Relaxed structures from a DFT study of C on Si's site near the interface of SiO2 on the polar faces of 4H-SiC

They can include metastable forms and reference structures, such as a clean host or a free molecule. Learned potentials proposed many of the starting structures, and made any amorphous part.

A periodic cell (C92H8O63Si119, charge +2), relaxed in HSE06:
282
Lattice="11.0972 0 0 -0.4268 11.089 0 -0.8096 0.6209 25.9901" pbc="T T T"
C 4.052 4.626 0.52
C 3.165 7.616 0.646
C 7.959 1.037 0.749
C 4.928 1.623 0.664
C 0.964 5.292 0.734
C 6.15 6.854 0.718
C 8.269 9.023 0.714
C 10.847 0.107 0.781
C 1.882 2.373 0.776
C 10.008 3.043 0.809
C 7.026 3.881 0.797
C 9.181 6.06 0.817
C 0.18 8.282 0.82
C 5.301 9.807 0.799
C 2.313 10.55 0.779
Si 3.623 2.89 1.237
Si 2.745 5.845 1.178
Si 5.727 5.122 1.297
Si 7.848 7.314 1.348
Si 4.873 8.076 1.342
Si 7.03 10.313 1.277
Si 1.455 0.652 1.387
Si 6.589 2.165 1.355
Si 0.601 3.571 1.39
Si 8.733 4.312 1.393
Si -0.229 6.577 1.439
Si 1.893 8.808 1.355
Si 9.977 9.493 1.377
Si 4.028 11.032 1.369
Si 9.63 1.356 1.504
C 2.739 5.836 3.146
C 3.614 2.889 3.173
C 5.719 5.103 3.209
C 7.874 7.309 3.24
C 4.878 8.06 3.239
C 7.03 10.294 3.209
C 1.465 0.66 3.273
C 9.598 1.379 3.348
C 6.586 2.138 3.252
C 0.614 3.601 3.277
C 8.729 4.35 3.28
C -0.228 6.564 3.299
C 1.901 8.791 3.255
C 9.998 9.514 3.266
C 4.029 11.022 3.255
Si 5.301 3.377 3.84
Si 2.338 4.117 3.822
Si 7.426 5.593 3.844
Si 4.437 6.331 3.828
Si 6.595 8.551 3.848
Si 6.165 0.41 3.86
Si 3.182 1.169 3.856
Si 0.21 1.887 3.92
Si 8.291 2.623 3.868
Si 10.445 4.84 3.883
Si 1.481 7.06 3.867
Si 9.578 7.798 3.875
Si 3.604 9.292 3.872
Si 0.618 10.018 3.879
Si 8.721 10.737 3.894
C 5.309 3.368 5.748
C 2.336 4.116 5.74
C 4.437 6.33 5.74
C 6.165 0.388 5.757
C 3.185 1.162 5.764
C 0.198 1.891 5.801
C 8.283 2.593 5.781
C 10.436 4.847 5.779
C 7.433 5.591 5.755
C 1.455 7.057 5.791
C 9.584 7.813 5.761
C 6.61 8.527 5.778
C 3.608 9.28 5.773
C 0.625 10.024 5.78
C 8.721 10.74 5.78
Si 8.722 4.362 6.291
Si 1.485 0.663 6.398
Si 9.585 1.373 6.37
Si 6.562 2.109 6.364
Si 3.606 2.882 6.383
Si 0.639 3.621 6.371
Si 5.713 5.1 6.351
Si 2.741 5.833 6.389
Si -0.276 6.581 6.392
Si 7.915 7.3 6.384
Si 4.89 8.044 6.379
Si 1.903 8.786 6.388
Si 10.018 9.534 6.383
Si 7.017 10.255 6.391
Si 4.029 11.006 6.388
C 8.631 3.994 8.111
C 9.564 1.353 8.242
C 6.557 2.067 8.247
C 5.713 5.109 8.237
C 1.484 0.674 8.291
C 3.61 2.884 8.284
C 0.635 3.635 8.252
C 2.702 5.846 8.288
C -0.452 6.571 8.332
C 8.064 7.202 8.322
C 4.93 8.032 8.275
C 1.906 8.775 8.28
C 10.02 9.546 8.274
C 7.017 10.242 8.283
C 4.031 10.996 8.286
Si 6.897 3.811 8.835
Si 7.869 0.889 8.921
Si 4.851 1.627 8.95
Si 1.915 2.404 8.929
Si 10.089 3.043 8.856
Si 3.998 4.611 8.924
Si 0.989 5.35 8.949
Si 6.216 6.798 8.923
Si 3.2 7.551 8.927
Si 0.198 8.345 8.925
Si 8.334 9.077 8.927
Si 5.308 9.763 8.93
Si 2.329 10.516 8.922
Si -0.642 11.266 8.915
C 9.276 6.565 8.97
C 9.187 6.213 10.418
C 10.055 3.101 10.688
C 6.977 3.856 10.658
C 7.878 0.929 10.815
C 1.907 2.419 10.826
C 4.034 4.614 10.82
C 1.054 5.344 10.828
C 6.162 6.833 10.791
C 3.194 7.572 10.823
C 0.2 8.317 10.787
C 8.302 9.066 10.791
C 5.309 9.787 10.825
C 2.329 10.532 10.802
C -0.665 11.287 10.792
C 4.875 1.655 10.864
Si 8.734 4.381 10.988
Si 1.477 0.685 11.414
Si 6.6 2.166 11.444
Si 5.761 5.099 11.391
Si -0.235 6.577 11.368
Si 7.866 7.322 11.358
Si 1.909 8.812 11.429
Si 10.018 9.562 11.408
Si 7.011 10.293 11.446
Si 9.584 1.429 11.453
Si 3.599 2.908 11.512
Si 0.61 3.625 11.466
Si 2.77 5.851 11.465
Si 4.896 8.069 11.475
Si 4.022 11.004 11.491
C 8.758 4.429 12.716
C -0.294 6.556 13.249
C 7.914 7.287 13.236
C 1.478 0.694 13.26
C 5.82 5.095 13.252
C 1.881 8.811 13.291
C 10.02 9.583 13.258
C 7.021 10.299 13.319
C 9.583 1.479 13.405
C 6.627 2.203 13.354
C 0.561 3.641 13.395
C 2.785 5.871 13.356
C 4.922 8.067 13.399
C 4.023 10.994 13.402
C 3.584 2.936 13.461
Si 7.638 5.465 13.747
Si 8.362 2.926 13.794
Si 10.198 4.82 13.799
Si 9.598 7.838 13.826
Si 4.559 6.312 13.925
Si 1.419 7.086 13.882
Si 6.667 8.543 13.944
Si 0.622 10.065 13.888
Si 8.726 10.796 13.929
Si 6.174 0.452 13.967
Si 3.162 1.16 13.97
Si 0.227 1.888 13.993
Si 5.354 3.432 13.96
Si 2.245 4.21 14.049
Si 3.559 9.228 14.045
C 8.719 4.426 15.049
H 1.209 7.136 15.324
O 9.545 7.949 15.448
O 4.813 6.17 15.538
O 0.666 10.23 15.523
O 8.737 10.518 15.547
O 6.069 0.478 15.572
O 2.946 1.039 15.59
O 0.426 1.671 15.641
O 5.534 3.648 15.578
O 1.969 4.495 15.65
O 7.01 8.554 15.559
O 3.321 8.944 15.646
H 8.693 4.433 16.135
Si 8.497 9.006 16.12
Si 1.523 0.556 16.229
Si 5.189 4.924 16.521
H 10.404 1.806 17.118
Si 2.389 5.144 17.093
O 2.434 6.759 17.052
Si 3.067 8.254 17.118
Si 6.222 0.76 17.15
O 7.455 1.78 17.322
O 3.869 4.574 17.372
O 4.887 1.465 17.742
O 6.268 5.29 17.65
O 8.761 8.941 17.678
O 4.523 8.195 17.792
O 6.066 10.401 17.829
O 1.216 11.501 17.82
O 10.012 1.544 17.958
O 2.062 9.105 18.051
O 1.505 4.601 18.325
Si 8.604 2.166 18.393
O 8.715 3.789 18.491
Si 5.576 9.076 18.632
O 8.95 6.484 18.699
Si 8.39 7.987 18.931
Si 1.471 10.325 18.943
O 6.779 8.076 19.02
Si 4.548 2.226 19.141
O 2.989 2.619 19.26
Si 5.879 5.046 19.251
O 5.479 3.494 19.396
Si 8.698 5.077 19.477
Si 1.884 3.718 19.65
H 4.827 5.944 19.717
O 0.064 10.026 19.66
O 8.164 1.473 19.786
O 4.874 9.577 19.979
O 7.224 5.233 20.126
O 0.531 3.011 20.185
O 2.514 10.659 20.152
O 4.952 1.177 20.288
O 9.043 8.601 20.256
O 9.787 4.851 20.638
Si 4.059 10.775 20.666
Si 10.085 9.694 20.818
O 2.436 4.664 20.873
Si 8.672 1.17 21.283
Si -0.512 3.599 21.288
O 9.24 10.98 21.314
O 9.545 2.462 21.74
O 1.059 6.703 21.769
O -0.248 9.014 22.075
O 7.352 0.941 22.217
Si 1.654 5.248 22.172
O 4.518 10.683 22.218
O 0.413 4.221 22.486
Si 0.193 7.636 22.763
Si 5.625 11.525 23.063
O 9.975 6.787 23.227
O 2.532 5.495 23.514
O 5.224 1.559 23.854
O 8.824 4.459 24.138
O 1.136 7.92 24.06
O 9.755 2.027 24.344
O 4.116 3.693 24.255
O 5.076 5.983 24.339
O 3.929 8.174 24.294
O 6.675 8.236 24.312
O 6.161 10.645 24.3
O 2.62 1.579 24.396
O 2.387 10.112 24.363
O 8.71 10.369 24.365
O -0.003 11.239 24.36
Si 9.593 5.872 24.488
Si 3.674 5.169 24.61
Si 4.077 2.194 24.76
Si 5.313 7.507 24.834
Si 2.434 8.555 24.776
Si 7.309 9.669 24.841
Si 1.497 11.314 24.919
Si 9.628 11.623 24.901
Si 8.791 3.115 25.066
O -0.1 5.651 25.318
O 7.444 2.133 25.368
O 8.563 6.761 25.381
H 0.99 3.002 25.671
H 6.245 4.491 25.692
H -0.642 8.857 25.715
H 4.463 10.436 25.696

A periodic cell (C183H16O126Si239, charge +1, net moment 1 μB), relaxed in HSE06:
564
Lattice="10.6704 11.089 0 -11.524 11.089 0 -0.8096 0.6209 25.9901" pbc="T T T"
C 4.058 4.627 0.517
C 3.626 15.717 0.52
C 3.169 7.619 0.645
C 2.735 18.706 0.644
C 0.969 5.294 0.735
C -4.947 6.856 0.718
C 6.153 6.856 0.719
C -2.826 9.024 0.712
C 8.269 9.026 0.717
C -3.563 12.127 0.742
C -6.594 12.713 0.659
C 4.505 12.716 0.664
C 0.538 16.382 0.739
C 1.885 2.375 0.775
C -1.086 3.046 0.806
C -1.915 6.062 0.817
C 0.183 8.283 0.819
C -5.796 9.808 0.793
C 5.305 9.81 0.801
C -8.785 10.551 0.777
C 2.317 10.554 0.777
C -0.674 11.194 0.78
C 10.421 11.198 0.782
C 7.534 12.129 0.752
C 1.456 13.464 0.779
C -1.513 14.133 0.806
C -4.494 14.971 0.794
C 6.601 14.973 0.795
C -2.343 17.149 0.82
C -0.249 19.372 0.822
Si 2.751 5.845 1.182
Si -7.899 13.98 1.243
Si 3.197 13.98 1.246
Si 2.318 16.935 1.187
Si -6.227 8.078 1.343
Si 4.877 8.08 1.35
Si -4.067 10.318 1.278
Si 7.032 10.319 1.29
Si -5.79 16.211 1.305
Si 5.303 16.212 1.306
Si 0.605 3.574 1.397
Si -2.364 4.315 1.401
Si -0.227 6.578 1.447
Si -3.247 7.315 1.357
Si 1.895 8.812 1.358
Si -1.117 9.491 1.385
Si -7.067 11.034 1.371
Si 4.032 11.037 1.376
Si -10.068 11.745 1.393
Si 1.03 11.743 1.394
Si -4.932 13.255 1.358
Si 6.166 13.258 1.365
Si 0.175 14.661 1.4
Si -2.79 15.4 1.402
Si -0.657 17.666 1.449
Si -3.674 18.404 1.358
Si 1.463 19.898 1.36
Si -1.547 20.585 1.387
Si -1.893 12.444 1.507
Si 9.204 12.45 1.512
C 2.751 5.837 3.135
C 2.311 16.927 3.146
C -3.226 7.312 3.241
C -6.227 8.063 3.228
C 4.885 8.066 3.238
C 1.908 8.798 3.246
C -4.067 10.302 3.197
C 7.033 10.301 3.214
C -7.069 11.026 3.25
C -4.936 13.229 3.242
C -7.905 13.981 3.171
C 3.189 13.98 3.175
C -5.796 16.194 3.208
C 5.292 16.194 3.208
C -3.647 18.399 3.244
C 0.618 3.604 3.275
C -2.366 4.353 3.273
C -0.222 6.565 3.299
C -1.098 9.511 3.267
C 4.034 11.028 3.256
C 1.04 11.749 3.273
C -10.058 11.752 3.272
C -1.923 12.464 3.34
C 9.173 12.473 3.346
C 6.164 13.233 3.251
C 0.186 14.691 3.28
C -2.792 15.436 3.278
C -0.657 17.653 3.303
C 1.469 19.882 3.253
C -1.527 20.608 3.269
Si 2.34 4.121 3.826
Si 4.447 6.334 3.831
Si -4.512 8.562 3.838
Si -6.216 14.468 3.846
Si 1.909 15.206 3.831
Si 4.01 17.423 3.833
Si 0.209 1.893 3.928
Si -0.656 4.839 3.898
Si -3.667 5.589 3.859
Si 1.497 7.065 3.857
Si -1.519 7.795 3.892
Si 6.601 8.557 3.859
Si -7.498 9.297 3.872
Si 3.61 9.299 3.877
Si 0.618 10.017 3.886
Si -2.375 10.737 3.9
Si 8.724 10.749 3.906
Si -5.359 11.505 3.862
Si 5.743 11.51 3.872
Si -8.341 12.262 3.86
Si 2.756 12.26 3.864
Si -0.22 12.975 3.927
Si -3.231 13.705 3.884
Si 7.868 13.719 3.897
Si 4.878 14.469 3.85
Si -1.085 15.927 3.9
Si -4.087 16.678 3.861
Si 1.052 18.151 3.875
Si -1.945 18.891 3.886
Si 0.189 21.113 3.885
C 2.343 4.122 5.737
C 4.458 6.337 5.735
C -4.518 8.554 5.737
C -6.21 14.464 5.747
C 1.908 15.207 5.742
C 4.004 17.424 5.739
C 0.199 1.897 5.801
C -0.659 4.845 5.775
C -3.667 5.59 5.751
C 1.495 7.067 5.752
C -1.517 7.797 5.773
C 6.619 8.538 5.781
C -7.504 9.291 5.766
C 3.62 9.292 5.773
C 0.624 10.02 5.78
C -2.377 10.736 5.778
C 8.724 10.758 5.786
C -5.363 11.489 5.752
C 5.746 11.495 5.764
C -8.341 12.259 5.762
C 2.757 12.253 5.766
C -0.231 12.978 5.801
C -3.236 13.691 5.76
C 7.865 13.719 5.776
C 4.88 14.462 5.75
C -1.093 15.935 5.787
C -4.074 16.679 5.761
C 1.024 18.15 5.792
C -1.938 18.91 5.767
C 0.193 21.121 5.78
Si 0.639 3.629 6.382
Si -2.376 4.36 6.374
Si 2.764 5.839 6.383
Si -0.217 6.573 6.371
Si -3.239 7.32 6.362
Si -6.223 8.057 6.372
Si 4.901 8.053 6.381
Si 1.915 8.789 6.392
Si -1.086 9.517 6.398
Si -4.088 10.263 6.392
Si 7.022 10.27 6.4
Si -7.069 11.014 6.388
Si 4.04 11.018 6.395
Si 1.055 11.749 6.404
Si -10.042 11.761 6.404
Si -1.948 12.462 6.378
Si 9.15 12.49 6.387
Si -4.948 13.207 6.369
Si 6.156 13.221 6.38
Si -7.912 13.979 6.386
Si 3.182 13.974 6.389
Si 0.207 14.71 6.38
Si -2.804 15.424 6.351
Si -5.793 16.194 6.358
Si 5.289 16.195 6.362
Si 2.312 16.925 6.393
Si -0.707 17.667 6.401
Si -3.606 18.388 6.393
Si 1.466 19.881 6.391
Si -1.512 20.635 6.393
C -0.21 6.578 8.246
C -3.243 7.327 8.236
C -1.947 12.435 8.247
C -4.967 13.177 8.249
C -2.853 15.196 8.181
C -5.784 16.2 8.24
C 5.275 16.201 8.245
C 0.644 3.632 8.259
C -2.375 4.361 8.251
C 2.767 5.842 8.28
C 4.947 8.044 8.275
C -6.227 8.055 8.267
C 1.928 8.79 8.281
C -1.079 9.518 8.28
C -4.09 10.264 8.282
C 7.025 10.266 8.29
C -7.077 11.004 8.283
C 4.044 11.014 8.291
C -10.042 11.768 8.293
C 1.055 11.755 8.292
C 9.148 12.491 8.258
C 6.152 13.21 8.262
C -7.908 13.977 8.283
C 3.181 13.972 8.287
C 0.205 14.718 8.256
C 2.267 16.936 8.29
C -0.877 17.67 8.339
C -3.454 18.314 8.331
C 1.458 19.872 8.28
C -1.507 20.655 8.281
Si -1.936 6.117 8.824
Si -1.467 14.138 8.839
Si -4.573 14.906 8.824
Si 6.554 14.949 8.836
Si -1.06 3.117 8.85
Si 1.056 5.349 8.912
Si -4.942 6.829 8.888
Si 3.217 7.558 8.919
Si 0.21 8.291 8.9
Si -2.8 9.037 8.9
Si -5.796 9.774 8.92
Si 5.318 9.778 8.928
Si -8.776 10.523 8.919
Si 2.34 10.519 8.916
Si -0.656 11.242 8.903
Si -11.756 11.297 8.91
Si -3.655 11.987 8.906
Si 7.452 12.014 8.921
Si -6.66 12.724 8.936
Si 4.455 12.739 8.944
Si -9.612 13.5 8.925
Si 1.483 13.488 8.925
Si -7.488 15.7 8.917
Si 3.578 15.698 8.921
Si 0.554 16.433 8.944
Si -5.296 17.89 8.92
Si 2.747 18.649 8.921
Si -0.245 19.443 8.925
Si -3.192 20.179 8.928
C -2.251 17.653 8.973
C -2.337 17.311 10.428
C -1.044 3.103 10.708
C -1.934 6.127 10.67
C -1.464 14.185 10.684
C -4.546 14.946 10.66
C 6.553 14.944 10.684
C 1.055 5.349 10.818
C -4.934 6.835 10.782
C -7.908 7.572 10.822
C 3.2 7.571 10.82
C 0.198 8.298 10.788
C -2.801 9.048 10.791
C -5.79 9.787 10.821
C 5.313 9.79 10.827
C -8.768 10.534 10.802
C 2.331 10.527 10.802
C -11.763 11.29 10.798
C -0.665 11.276 10.789
C -3.646 12.014 10.81
C 7.452 12.024 10.826
C -9.614 13.508 10.828
C 1.481 13.502 10.825
C -7.483 15.703 10.818
C 3.606 15.702 10.822
C 0.624 16.431 10.827
C -5.357 17.922 10.792
C -0.226 19.411 10.79
C -3.223 20.164 10.797
C -6.645 12.744 10.858
C 4.452 12.744 10.869
Si -2.784 15.474 10.965
Si -2.367 4.363 11.09
Si -5.328 5.099 11.386
Si -0.257 6.566 11.396
Si -3.216 7.304 11.385
Si -9.189 8.815 11.423
Si 1.899 8.803 11.417
Si -1.083 9.545 11.389
Si -4.077 10.283 11.432
Si 7.015 10.302 11.444
Si -10.048 11.778 11.41
Si 1.046 11.766 11.403
Si -1.937 12.515 11.434
Si -4.918 13.257 11.43
Si -5.755 16.183 11.383
Si -0.665 17.67 11.36
Si -3.651 18.417 11.352
Si -1.505 20.657 11.405
Si -1.51 1.441 11.459
Si 0.604 3.631 11.458
Si 2.766 5.849 11.453
Si -6.195 8.066 11.463
Si 4.898 8.069 11.466
Si -7.071 11.005 11.479
Si 4.021 11.005 11.483
Si 6.176 13.265 11.453
Si -7.921 13.997 11.499
Si 3.172 13.995 11.502
Si 0.178 14.707 11.454
Si 2.341 16.937 11.456
C -2.764 15.516 12.703
C -2.359 4.346 12.812
C -0.719 17.642 13.247
C -3.608 18.376 13.236
C -5.282 5.09 13.263
C -0.285 6.54 13.293
C -3.197 7.277 13.277
C -9.216 8.81 13.29
C 1.88 8.803 13.288
C -1.081 9.57 13.255
C -4.076 10.292 13.316
C 7.021 10.294 13.325
C -10.044 11.78 13.263
C 1.048 11.776 13.257
C -4.894 13.289 13.349
C -5.701 16.183 13.252
C -1.503 20.666 13.262
C -1.514 1.464 13.431
C 0.565 3.636 13.406
C 2.788 5.867 13.354
C -6.177 8.065 13.401
C 4.923 8.063 13.398
C -7.072 10.993 13.398
C 4.019 10.988 13.402
C -1.941 12.563 13.397
C 6.193 13.277 13.381
C 0.135 14.726 13.394
C 2.356 16.957 13.354
C -7.935 14.022 13.458
C 3.152 14.019 13.459
Si -3.881 16.55 13.734
Si -0.905 4.803 13.842
Si -3.46 5.446 13.788
Si -1.502 7.825 13.839
Si -3.158 14.012 13.775
Si -1.326 15.906 13.786
Si -1.924 18.921 13.821
Si -2.743 2.893 13.875
Si -6.54 6.309 13.919
Si 4.558 6.307 13.915
Si 1.421 7.079 13.892
Si 6.667 8.539 13.938
Si -10.474 10.062 13.884
Si 0.617 10.054 13.877
Si -2.369 10.791 13.915
Si 8.729 10.789 13.931
Si -6.166 14.517 13.949
Si 0.992 18.172 13.873
Si 0.227 1.885 13.994
Si 2.247 4.206 14.04
Si -4.431 8.538 13.954
Si -7.536 9.227 14.034
Si 3.555 9.223 14.033
Si -5.345 11.537 13.953
Si 5.74 11.531 13.968
Si -8.358 12.248 13.961
Si 2.731 12.244 13.96
Si -0.204 12.972 13.981
Si 4.919 14.514 13.96
Si 1.817 15.295 14.039
C -2.803 15.511 15.038
C -2.379 4.418 15.129
H 1.263 7.149 15.339
H 0.786 18.223 15.317
O -1.979 19.027 15.449
O -6.302 6.173 15.544
O 4.804 6.166 15.538
O -1.557 7.96 15.467
O -10.427 10.225 15.525
O 0.667 10.222 15.519
O -2.36 10.53 15.544
O 7.006 8.544 15.562
O -4.102 8.579 15.581
O -7.776 8.948 15.646
O 3.327 8.943 15.646
O 8.736 10.508 15.555
O 5.637 11.542 15.581
O -5.454 11.567 15.566
O -8.571 12.125 15.588
O 2.517 12.127 15.587
O -0.008 12.752 15.638
O -5.99 14.73 15.575
O 5.081 14.73 15.587
O 1.553 15.58 15.65
O 0.43 1.667 15.651
O 1.988 4.494 15.652
Si -2.606 9.021 16.117
H -2.828 15.518 16.123
Si -3.03 20.083 16.112
H -2.397 4.459 16.214
Si -9.994 11.643 16.219
Si 1.093 11.639 16.213
Si -6.332 16.008 16.509
Si 4.753 16.015 16.516
H -0.7 1.782 17.096
Si 2.403 5.141 17.089
O 2.45 6.755 17.079
Si -8.032 8.254 17.107
Si 3.075 8.254 17.11
Si 5.793 11.846 17.147
Si -5.309 11.851 17.137
H -1.135 12.863 17.084
Si 1.962 16.235 17.086
O 2 17.85 17.061
O -4.077 12.872 17.327
O 7.023 12.871 17.324
O -7.642 15.658 17.382
O 3.442 15.675 17.392
O -4.834 5.288 17.648
O -5.252 16.373 17.644
O -2.343 8.959 17.683
O -6.643 12.56 17.734
O 4.458 12.554 17.744
O -2.768 20.02 17.675
O -6.577 8.192 17.792
O 4.53 8.201 17.794
O -5.044 10.41 17.837
O -9.874 11.5 17.817
O 1.213 11.497 17.812
O 6.071 10.41 17.854
O -1.512 12.637 17.942
O -1.084 1.553 17.95
O -9.03 9.102 18.055
O 2.072 9.103 18.053
O 1.514 4.6 18.324
O 1.074 15.692 18.322
Si -2.919 13.251 18.386
Si 8.177 13.254 18.388
O -2.387 3.787 18.506
O -2.808 14.874 18.499
Si -5.526 9.077 18.626
Si 5.576 9.08 18.638
O -2.152 6.488 18.7
O -2.577 17.57 18.706
Si -2.71 7.996 18.924
Si -9.622 10.325 18.936
Si 1.473 10.325 18.932
Si -3.136 19.076 18.93
O -4.321 8.081 19.02
O -4.746 19.167 19.035
Si -6.976 13.313 19.135
Si 4.12 13.316 19.138
Si -5.225 5.048 19.244
Si -5.649 16.132 19.24
O -8.536 13.703 19.271
O 2.56 13.708 19.263
O -6.046 14.581 19.402
O 5.05 14.584 19.403
Si -2.406 5.083 19.48
Si -2.831 16.163 19.48
Si 1.885 3.719 19.649
Si 1.455 14.811 19.645
H -6.275 5.945 19.717
O 0.069 10.023 19.658
H -6.699 17.032 19.707
O -0.358 21.118 19.661
O -3.348 12.557 19.782
O 7.744 12.557 19.782
O -6.227 9.568 19.98
O 4.869 9.573 19.987
O -3.881 5.24 20.125
O 2.512 10.665 20.147
O -4.307 16.32 20.124
O 0.528 3.019 20.181
O -8.582 10.661 20.151
O 0.101 14.105 20.181
O -2.054 8.601 20.254
O -6.565 12.26 20.277
O 4.525 12.267 20.287
O -2.477 19.691 20.252
O -1.316 4.858 20.643
O -1.744 15.939 20.645
Si -7.035 10.773 20.662
Si 4.057 10.778 20.666
Si -1.008 9.689 20.815
Si -1.435 20.783 20.816
O 2.437 4.662 20.875
O 2.007 15.754 20.871
Si -0.515 3.605 21.287
O -1.851 10.977 21.312
O 9.243 10.98 21.312
Si -2.848 12.255 21.282
Si 8.246 12.258 21.281
Si -0.94 14.689 21.289
O -1.553 2.464 21.733
O -1.975 13.548 21.738
O 1.06 6.7 21.769
O 0.628 17.789 21.767
O -0.245 9.008 22.071
O -0.674 20.099 22.073
Si 1.658 5.247 22.176
O -6.575 10.686 22.213
O 4.516 10.691 22.218
O -4.172 12.029 22.209
O 6.923 12.031 22.21
Si 1.229 16.337 22.174
O 0.414 4.22 22.484
O -0.011 15.307 22.484
Si 0.196 7.633 22.768
Si -0.235 18.723 22.767
Si -5.47 11.528 23.064
Si 5.624 11.531 23.066
O -1.12 6.785 23.227
O -1.55 17.875 23.228
O 2.536 5.493 23.515
O 2.107 16.584 23.512
O -6.3 12.652 23.847
O 4.8 12.658 23.851
O -2.268 4.458 24.134
O 1.144 7.921 24.056
O -2.691 15.546 24.132
O 0.713 19.007 24.055
O -7.408 14.782 24.246
O -1.343 2.028 24.34
O -6.026 5.988 24.333
O -7.169 8.178 24.293
O -4.426 8.241 24.308
O 3.932 8.178 24.292
O -4.93 10.647 24.295
O 6.163 10.648 24.296
O -1.765 13.116 24.342
O 3.685 14.785 24.25
O -6.448 17.077 24.334
O -4.85 19.331 24.312
O -8.718 10.111 24.358
O 2.385 10.113 24.36
O -2.386 10.371 24.361
O -11.101 11.244 24.358
O 0 11.242 24.357
O -8.9 12.664 24.389
O 2.2 12.667 24.39
O -2.816 21.462 24.365
Si -1.504 5.872 24.494
Si -1.931 16.961 24.495
Si -7.846 16.257 24.618
Si 3.247 16.26 24.619
Si -5.785 7.51 24.84
Si 5.315 7.51 24.841
Si -8.664 8.557 24.782
Si 2.438 8.559 24.783
Si -3.785 9.67 24.847
Si -7.446 13.285 24.763
Si 3.653 13.288 24.767
Si 7.309 9.673 24.851
Si -9.602 11.316 24.924
Si 1.499 11.318 24.924
Si -1.465 11.623 24.907
Si 9.628 11.626 24.909
Si -2.302 3.117 25.073
Si -2.726 14.205 25.07
O -0.098 5.658 25.316
O -0.526 16.748 25.319
O -2.537 6.762 25.377
O -4.076 13.227 25.359
O 7.021 13.223 25.367
O -2.968 17.847 25.38
H 0.992 3.004 25.671
H -0.642 8.858 25.715
H -6.637 10.438 25.691
H 4.468 10.441 25.699
H 0.563 14.094 25.675
H -5.273 15.583 25.69
H 5.819 15.581 25.691
H -1.076 19.947 25.718
